Relaxed structures: Fm-3m Co2MnSi(110) on Fm-3m BaO(100)

2 cells of Co2MnSi(110) on 3 of BaO(100), with [1-10] along [011]; the film is strained by +5.0% and −1.0% in the plane and −2.2% along its normal. The learned potential PET-MAD placed the film on the substrate, for up to three pairs of terminations. DFT then relaxed up to 6 Å on each side of the interface, with the rest of the substrate held and the rest of the film rigid, and the same atoms of each slab alone.

The interface (21 Ba, 24 Co, 12 Mn, 21 O and 12 Si atoms), relaxed in r2SCAN+rVV10:
90
Lattice="3.9007 0 0 0 11.702 0 0 0 43.2" pbc="T T F"
Ba 3.9 3.9 6.868
Ba 3.9 7.8 6.868
Ba 3.9 11.701 6.868
O 1.946 1.942 7.006
O 1.946 5.843 7.006
O 1.946 9.743 7.006
O 3.893 0.004 9.539
O 3.893 3.905 9.539
O 3.893 7.806 9.539
Ba 1.953 1.954 9.598
Ba 1.953 5.855 9.598
Ba 1.953 9.755 9.598
Ba 0 0 12.378
O 1.95 1.95 12.378
Ba 0 3.901 12.378
O 1.95 5.851 12.378
Ba 0 7.801 12.378
O 1.95 9.752 12.378
O 0 0 15.136
Ba 1.95 1.95 15.136
O 0 3.901 15.136
Ba 1.95 5.851 15.136
O 0 7.801 15.136
Ba 1.95 9.752 15.136
Ba 0 0 17.894
O 1.95 1.95 17.894
Ba 0 3.901 17.894
O 1.95 5.851 17.894
Ba 0 7.801 17.894
O 1.95 9.752 17.894
Ba 1.952 1.967 20.621
O 0.002 3.926 20.636
Ba 1.953 5.865 20.63
Ba 1.952 9.768 20.716
O 0.001 7.922 20.772
O 0.001 11.614 20.764
O 1.951 1.96 23.108
O 1.951 5.919 23.136
Ba 0.003 3.906 23.397
Ba 0.003 0.193 23.54
Ba 0.004 7.657 23.541
O 1.952 9.832 24.128
Mn 1.956 9.873 25.991
Co 0.008 2.498 26.592
Mn 1.958 4.068 26.556
Co 0.007 5.633 26.604
Co 0.007 8.364 26.61
Co 0.007 11.46 26.598
Si 1.958 1.128 26.671
Si 1.957 7 26.687
Si 0.007 9.917 28.426
Mn 0.007 1.111 28.527
Co 1.958 2.599 28.523
Si 0.007 4.063 28.474
Co 1.957 5.53 28.528
Mn 0.007 7.018 28.536
Co 1.957 8.523 28.458
Co 1.958 11.311 28.453
Si 1.958 1.122 30.426
Co 0.008 2.597 30.433
Mn 1.958 4.064 30.441
Co 0.008 5.533 30.436
Si 1.958 7.01 30.43
Co 0.008 8.474 30.435
Mn 1.959 9.919 30.423
Co 0.008 11.363 30.433
Mn 0.004 1.141 32.366
Co 1.954 2.604 32.366
Si 0.004 4.067 32.366
Co 1.954 5.529 32.366
Mn 0.004 6.992 32.366
Co 1.954 8.455 32.366
Si 0.004 9.918 32.366
Co 1.954 11.381 32.366
Si 1.954 1.141 34.294
Co 0.004 2.604 34.294
Mn 1.954 4.067 34.294
Co 0.004 5.529 34.294
Si 1.954 6.992 34.294
Co 0.004 8.455 34.294
Mn 1.954 9.918 34.294
Co 0.004 11.381 34.294
Mn 0.004 1.141 36.221
Co 1.954 2.604 36.221
Si 0.004 4.067 36.221
Co 1.954 5.529 36.221
Mn 0.004 6.992 36.221
Co 1.954 8.455 36.221
Si 0.004 9.918 36.221
Co 1.954 11.381 36.221

The strained slab of Fm-3m Co2MnSi(110) alone (24 Co, 12 Mn and 12 Si atoms), relaxed in r2SCAN+rVV10:
48
Lattice="3.9007 0 0 0 11.702 0 0 0 23.04" pbc="T T F"
Mn 1.967 4.539 6.601
Mn 1.967 10.39 6.601
Co 0.017 0.252 6.693
Co 0.017 2.975 6.693
Co 0.017 6.103 6.693
Co 0.017 8.826 6.693
Si 1.967 1.613 6.765
Si 1.967 7.465 6.765
Co 1.967 0.133 8.624
Mn 0.017 1.613 8.637
Co 1.967 3.094 8.624
Si 0.017 4.539 8.553
Co 1.967 5.984 8.624
Mn 0.017 7.465 8.637
Co 1.967 8.945 8.624
Si 0.017 10.39 8.553
Co 0.017 0.14 10.549
Si 1.967 1.613 10.546
Co 0.017 3.087 10.549
Co 0.017 5.991 10.549
Si 1.967 7.465 10.546
Co 0.017 8.938 10.549
Mn 1.967 4.539 10.554
Mn 1.967 10.39 10.554
Co 1.967 0.151 12.484
Mn 0.017 1.613 12.484
Co 1.967 3.076 12.484
Si 0.017 4.539 12.484
Co 1.967 6.002 12.484
Mn 0.017 7.465 12.484
Co 1.967 8.927 12.484
Si 0.017 10.39 12.484
Co 0.017 0.151 14.411
Si 1.967 1.613 14.411
Co 0.017 3.076 14.411
Mn 1.967 4.539 14.411
Co 0.017 6.002 14.411
Si 1.967 7.465 14.411
Co 0.017 8.927 14.411
Mn 1.967 10.39 14.411
Co 1.967 0.151 16.338
Mn 0.017 1.613 16.338
Co 1.967 3.076 16.338
Si 0.017 4.539 16.338
Co 1.967 6.002 16.338
Mn 0.017 7.465 16.338
Co 1.967 8.927 16.338
Si 0.017 10.39 16.338
